Relaxed structures from a DFT study of the etch step HF(g) → F (on 1 Ga) + H (on 1 O) (HF splitting its H-F bond, starting over Ga and O) on bare amorphous InGaZnO4

They can include metastable forms and reference structures, such as a clean host or a free molecule. Learned potentials proposed many of the starting structures, and made any amorphous part.

A slab (FGa12H7In12O51Zn12), relaxed in r2SCAN+rVV10 with the first 49 atoms held:
95
Lattice="10.829 0 0 0.3179 10.7511 0 0 0 27.5" pbc="T T F"
H 6.159 1.301 6.038
H 9.985 6.903 6
O 6.706 1.677 6.732
H 1.831 8.44 6.737
O 10.09 6.826 6.95
O 8.868 9.608 7.05
H 6.772 5.285 7.134
O 2.513 8.651 7.381
H 3.297 10.146 7.561
Zn 3.717 7.121 7.902
Zn 6.086 3.032 8.03
O 6.423 4.947 7.963
O 2.601 5.678 8.016
In 7.698 0.346 8.124
Zn 0.766 6.134 8.088
Ga 9.493 8.29 8.071
O 3.888 10.652 8.162
O 5.386 7.717 8.442
O 4.489 2.702 9.114
O 0.259 7.92 9.051
O 1.716 3.176 9.243
Zn 1.709 9.127 9.236
Ga 4.83 9.322 9.173
O 7.258 2.042 9.269
In 2.622 1.39 9.402
H 9.552 5.044 9.396
O 10.501 5.272 9.447
O 6.345 10.305 9.376
O 8.415 7.617 9.45
In 3.377 4.463 9.578
In 6.727 6.307 9.645
O 9.246 10.389 9.787
O 0.994 0.127 9.881
O 3.435 8.629 10.243
In 5.629 1.426 10.6
O 8.09 4.944 10.619
O 4.987 5.459 10.582
Ga 10.218 0.599 10.681
O 9.913 2.411 10.734
Zn 8.079 2.971 10.749
In 10.23 7.105 10.838
In 7.68 9.351 10.783
In 0.573 3.853 10.89
O 3.678 0.929 11.12
O 2.184 5.177 11.183
Zn 4.381 7.154 11.381
O 6.287 7.765 11.385
O 6.467 2.804 11.964
Zn 2.419 8.977 11.968
O 6.569 0.066 12.008
O 0.612 8.415 11.982
O 10.433 5.526 12.192
O 8.835 8.286 12.179
Zn 5.695 4.564 12.293
O 1.495 2.463 12.416
Ga 8.696 5.007 12.423
O 9.976 0.288 12.529
Ga 2.914 1.266 12.793
O 3.222 7.316 12.91
Ga 7.104 7.527 13.13
Ga 10.212 9.247 13.068
In 2.359 5.402 13.227
O 7.153 5.67 13.162
O 9.017 3.416 13.297
O 2.843 10.269 13.292
In 6.389 1.205 13.649
In 10.651 2.035 13.633
O 4.255 4.575 13.596
O 4.343 1.69 13.89
O 5.741 8.363 14.221
Zn 3.862 8.486 14.364
O 8.298 7.885 14.573
Ga 4.677 3.296 14.847
O 1.212 4.727 14.815
O 6.521 2.892 14.935
O 10.642 9.595 14.863
O 1.351 1.512 15.031
Ga 8.264 3.387 15.024
Zn 1.89 10.429 15.034
O 9.333 1.906 15.349
O 7.368 10.641 15.284
Zn 8.942 0.076 15.411
Ga 6.891 8.841 15.59
O 2.473 8.735 15.656
O 8.84 4.956 15.799
Zn 0.789 8.051 15.815
Ga 8.555 6.813 16.078
In 1.939 3.093 16.245
Ga 10.726 5.052 16.15
H 5.673 0.052 16.298
O 3.894 3.309 16.437
O 10.409 6.855 16.464
F 5.316 10.186 16.592
O 7.344 7.789 17.003
O 0.449 3.854 17.341

A slab (FGa12H7In12O51Zn12), relaxed in r2SCAN+rVV10 with the first 49 atoms held:
95
Lattice="10.829 0 0 0.3179 10.7511 0 0 0 27.5" pbc="T T F"
H 6.159 1.301 6.038
H 9.985 6.903 6
O 6.706 1.677 6.732
H 1.831 8.44 6.737
O 10.09 6.826 6.95
O 8.868 9.608 7.05
H 6.772 5.285 7.134
O 2.513 8.651 7.381
H 3.297 10.146 7.561
Zn 3.717 7.121 7.902
Zn 6.086 3.032 8.03
O 6.423 4.947 7.963
O 2.601 5.678 8.016
In 7.698 0.346 8.124
Zn 0.766 6.134 8.088
Ga 9.493 8.29 8.071
O 3.888 10.652 8.162
O 5.386 7.717 8.442
O 4.489 2.702 9.114
O 0.259 7.92 9.051
O 1.716 3.176 9.243
Zn 1.709 9.127 9.236
Ga 4.83 9.322 9.173
O 7.258 2.042 9.269
In 2.622 1.39 9.402
H 9.552 5.044 9.396
O 10.501 5.272 9.447
O 6.345 10.305 9.376
O 8.415 7.617 9.45
In 3.377 4.463 9.578
In 6.727 6.307 9.645
O 9.246 10.389 9.787
O 0.994 0.127 9.881
O 3.435 8.629 10.243
In 5.629 1.426 10.6
O 8.09 4.944 10.619
O 4.987 5.459 10.582
Ga 10.218 0.599 10.681
O 9.913 2.411 10.734
Zn 8.079 2.971 10.749
In 10.23 7.105 10.838
In 7.68 9.351 10.783
In 0.573 3.853 10.89
O 3.678 0.929 11.12
O 2.184 5.177 11.183
Zn 4.381 7.154 11.381
O 6.287 7.765 11.385
O 6.467 2.804 11.964
Zn 2.419 8.977 11.968
O 0.602 8.447 11.933
O 6.553 0.062 12.003
O 10.429 5.532 12.195
O 8.816 8.298 12.22
Zn 5.688 4.55 12.289
O 1.499 2.455 12.419
Ga 8.702 4.98 12.423
O 9.973 0.307 12.51
Ga 2.931 1.266 12.805
O 3.233 7.313 12.92
Ga 7.105 7.49 13.099
Ga 10.23 9.282 13.059
In 2.369 5.387 13.231
O 7.158 5.65 13.162
O 9.041 3.415 13.328
O 2.897 10.249 13.292
O 4.266 4.577 13.606
In 6.437 1.204 13.661
In 10.659 2.001 13.652
O 4.375 1.693 13.884
O 5.775 8.332 14.286
Zn 3.86 8.469 14.382
O 8.305 7.785 14.591
Ga 4.709 3.288 14.849
O 1.228 4.699 14.82
O 10.728 9.603 14.803
O 6.554 2.918 14.928
O 1.409 1.497 15.008
Zn 1.89 10.4 15
Ga 8.303 3.359 15.058
O 7.514 10.674 15.191
O 9.395 1.913 15.391
Ga 7.068 8.963 15.428
O 2.513 8.743 15.72
Zn 9.092 0.099 15.829
O 8.874 4.933 15.873
Zn 0.751 8.179 15.916
Ga 8.68 6.774 16.048
In 1.98 3.055 16.24
Ga 10.799 5.026 16.189
O 3.926 3.335 16.44
O 10.47 6.83 16.511
O 7.515 7.959 17.035
F 9.44 9.639 17.274
O 0.523 3.833 17.377
H 8.163 8.575 17.477

A slab (FGa12H7In12O51Zn12), relaxed in r2SCAN+rVV10 with the first 49 atoms held:
95
Lattice="10.829 0 0 0.3179 10.7511 0 0 0 27.5" pbc="T T F"
H 6.159 1.301 6.038
H 9.985 6.903 6
O 6.706 1.677 6.732
H 1.831 8.44 6.737
O 10.09 6.826 6.95
O 8.868 9.608 7.05
H 6.772 5.285 7.134
O 2.513 8.651 7.381
H 3.297 10.146 7.561
Zn 3.717 7.121 7.902
Zn 6.086 3.032 8.03
O 6.423 4.947 7.963
O 2.601 5.678 8.016
In 7.698 0.346 8.124
Zn 0.766 6.134 8.088
Ga 9.493 8.29 8.071
O 3.888 10.652 8.162
O 5.386 7.717 8.442
O 4.489 2.702 9.114
O 0.259 7.92 9.051
O 1.716 3.176 9.243
Zn 1.709 9.127 9.236
Ga 4.83 9.322 9.173
O 7.258 2.042 9.269
In 2.622 1.39 9.402
H 9.552 5.044 9.396
O 10.501 5.272 9.447
O 6.345 10.305 9.376
O 8.415 7.617 9.45
In 3.377 4.463 9.578
In 6.727 6.307 9.645
O 9.246 10.389 9.787
O 0.994 0.127 9.881
O 3.435 8.629 10.243
In 5.629 1.426 10.6
O 8.09 4.944 10.619
O 4.987 5.459 10.582
Ga 10.218 0.599 10.681
O 9.913 2.411 10.734
Zn 8.079 2.971 10.749
In 10.23 7.105 10.838
In 7.68 9.351 10.783
In 0.573 3.853 10.89
O 3.678 0.929 11.12
O 2.184 5.177 11.183
Zn 4.381 7.154 11.381
O 6.287 7.765 11.385
O 6.467 2.804 11.964
Zn 2.419 8.977 11.968
O 6.537 0.062 12.013
O 0.614 8.414 11.966
O 10.42 5.532 12.213
O 8.836 8.296 12.179
Zn 5.672 4.552 12.273
O 1.504 2.393 12.369
Ga 8.671 5.013 12.417
O 9.98 0.31 12.544
Ga 2.922 1.243 12.769
O 3.244 7.327 12.9
Ga 7.094 7.515 13.127
Ga 10.227 9.26 13.056
O 8.928 3.394 13.246
In 2.313 5.412 13.231
O 7.117 5.66 13.155
O 2.846 10.267 13.282
In 10.657 2.149 13.628
O 4.209 4.576 13.572
In 6.355 1.175 13.681
O 4.296 1.702 13.946
O 5.771 8.374 14.262
Zn 3.87 8.376 14.43
O 0.838 4.109 14.496
O 8.334 7.809 14.552
Ga 4.692 3.34 14.836
O 10.685 9.541 14.853
O 6.498 2.906 14.952
Ga 8.24 3.406 14.993
Zn 1.912 10.358 15
O 1.173 1.38 15.137
F 1.751 6.324 15.074
O 7.486 10.63 15.199
Zn 9.06 0.131 15.355
O 9.342 1.981 15.385
Ga 7.037 8.881 15.526
O 8.896 4.97 15.739
Ga 10.806 5.165 15.77
Zn 0.924 8.046 15.843
O 2.625 8.829 15.81
In 1.963 2.984 15.999
Ga 8.605 6.828 16.113
O 3.819 3.496 16.396
O 10.447 6.849 16.466
O 7.417 7.872 17.004
O 0.658 4.135 17.226
H 1.026 4.641 17.957

A slab (FGa12H7In12O51Zn12), relaxed in r2SCAN+rVV10 with the first 49 atoms held:
95
Lattice="10.829 0 0 0.3179 10.7511 0 0 0 27.5" pbc="T T F"
H 6.159 1.301 6.038
H 9.985 6.903 6
O 6.706 1.677 6.732
H 1.831 8.44 6.737
O 10.09 6.826 6.95
O 8.868 9.608 7.05
H 6.772 5.285 7.134
O 2.513 8.651 7.381
H 3.297 10.146 7.561
Zn 3.717 7.121 7.902
Zn 6.086 3.032 8.03
O 6.423 4.947 7.963
O 2.601 5.678 8.016
In 7.698 0.346 8.124
Zn 0.766 6.134 8.088
Ga 9.493 8.29 8.071
O 3.888 10.652 8.162
O 5.386 7.717 8.442
O 4.489 2.702 9.114
O 0.259 7.92 9.051
O 1.716 3.176 9.243
Zn 1.709 9.127 9.236
Ga 4.83 9.322 9.173
O 7.258 2.042 9.269
In 2.622 1.39 9.402
H 9.552 5.044 9.396
O 10.501 5.272 9.447
O 6.345 10.305 9.376
O 8.415 7.617 9.45
In 3.377 4.463 9.578
In 6.727 6.307 9.645
O 9.246 10.389 9.787
O 0.994 0.127 9.881
O 3.435 8.629 10.243
In 5.629 1.426 10.6
O 8.09 4.944 10.619
O 4.987 5.459 10.582
Ga 10.218 0.599 10.681
O 9.913 2.411 10.734
Zn 8.079 2.971 10.749
In 10.23 7.105 10.838
In 7.68 9.351 10.783
In 0.573 3.853 10.89
O 3.678 0.929 11.12
O 2.184 5.177 11.183
Zn 4.381 7.154 11.381
O 6.287 7.765 11.385
O 6.467 2.804 11.964
Zn 2.419 8.977 11.968
O 0.575 8.47 11.917
O 6.6 0.098 11.964
O 10.424 5.55 12.201
Zn 5.719 4.575 12.296
O 1.519 2.5 12.416
Ga 8.69 5.013 12.429
O 8.764 8.313 12.362
O 10.003 0.327 12.537
Ga 2.913 1.272 12.79
O 3.187 7.301 12.898
Ga 10.231 9.299 13.053
In 2.377 5.36 13.225
O 7.173 5.718 13.183
Ga 7.073 7.574 13.18
O 9.014 3.401 13.264
O 2.79 10.288 13.274
In 6.375 1.227 13.616
In 10.695 2.08 13.641
O 4.288 4.603 13.606
O 4.333 1.713 13.884
O 5.684 8.567 14.02
Zn 3.839 8.45 14.361
O 1.219 4.632 14.781
O 6.53 2.924 14.903
Ga 4.696 3.309 14.853
O 10.632 9.542 14.858
O 1.385 1.495 15.034
Ga 8.279 3.332 15.002
O 7.964 7.84 14.957
Zn 1.891 10.412 15.035
O 7.458 10.691 15.091
Zn 8.985 0.092 15.366
O 9.405 1.915 15.357
Ga 6.662 9.096 15.52
O 2.467 8.717 15.645
O 8.915 4.866 15.76
Zn 0.794 8.018 15.798
Ga 10.785 4.988 16.14
Ga 8.576 6.648 16.16
In 1.986 3.04 16.276
O 3.923 3.357 16.443
O 10.435 6.797 16.419
O 5.731 9.011 17.026
O 0.52 3.842 17.372
F 7.647 6.896 17.634
H 6.038 8.279 17.574

A slab (FGa12H7In12O51Zn12), relaxed in r2SCAN+rVV10 with the first 49 atoms held:
95
Lattice="10.829 0 0 0.3179 10.7511 0 0 0 27.5" pbc="T T F"
H 6.159 1.301 6.038
H 9.985 6.903 6
O 6.706 1.677 6.732
H 1.831 8.44 6.737
O 10.09 6.826 6.95
O 8.868 9.608 7.05
H 6.772 5.285 7.134
O 2.513 8.651 7.381
H 3.297 10.146 7.561
Zn 3.717 7.121 7.902
Zn 6.086 3.032 8.03
O 6.423 4.947 7.963
O 2.601 5.678 8.016
In 7.698 0.346 8.124
Zn 0.766 6.134 8.088
Ga 9.493 8.29 8.071
O 3.888 10.652 8.162
O 5.386 7.717 8.442
O 4.489 2.702 9.114
O 0.259 7.92 9.051
O 1.716 3.176 9.243
Zn 1.709 9.127 9.236
Ga 4.83 9.322 9.173
O 7.258 2.042 9.269
In 2.622 1.39 9.402
H 9.552 5.044 9.396
O 10.501 5.272 9.447
O 6.345 10.305 9.376
O 8.415 7.617 9.45
In 3.377 4.463 9.578
In 6.727 6.307 9.645
O 9.246 10.389 9.787
O 0.994 0.127 9.881
O 3.435 8.629 10.243
In 5.629 1.426 10.6
O 8.09 4.944 10.619
O 4.987 5.459 10.582
Ga 10.218 0.599 10.681
O 9.913 2.411 10.734
Zn 8.079 2.971 10.749
In 10.23 7.105 10.838
In 7.68 9.351 10.783
In 0.573 3.853 10.89
O 3.678 0.929 11.12
O 2.184 5.177 11.183
Zn 4.381 7.154 11.381
O 6.287 7.765 11.385
O 6.467 2.804 11.964
Zn 2.419 8.977 11.968
O 0.6 8.46 11.916
O 6.533 0.065 12.023
O 10.405 5.508 12.181
O 8.82 8.287 12.205
O 1.459 2.268 12.313
Zn 5.646 4.557 12.286
Ga 8.66 5.005 12.405
O 9.938 0.302 12.547
Ga 2.922 1.224 12.759
O 3.271 7.374 12.897
Ga 7.126 7.522 13.122
Ga 10.232 9.253 13.063
In 2.242 5.526 13.232
O 7.121 5.665 13.168
O 8.942 3.397 13.25
O 2.859 10.256 13.318
In 10.663 2.091 13.639
O 4.16 4.625 13.571
In 6.347 1.197 13.685
O 4.28 1.722 13.948
O 5.812 8.404 14.232
O 0.904 3.924 14.412
Zn 3.916 8.422 14.406
O 0.987 6.483 14.62
O 8.359 7.806 14.602
Ga 4.649 3.378 14.821
O 6.474 2.958 14.947
O 10.664 9.547 14.859
Ga 8.229 3.42 14.97
Zn 2.006 10.356 15.087
O 7.484 10.652 15.22
O 1.085 1.31 15.288
Zn 9.068 0.146 15.37
O 9.312 2.002 15.402
Ga 10.823 5.2 15.422
Ga 7.035 8.904 15.526
O 8.96 5.028 15.673
Zn 0.923 8.045 15.672
O 2.677 8.773 15.819
In 1.93 2.965 16.003
Ga 8.498 6.804 16.141
O 3.776 3.506 16.392
O 10.322 7.024 16.764
F 0.669 4.388 17.023
O 7.292 7.837 17.005
H 10.459 6.839 17.7
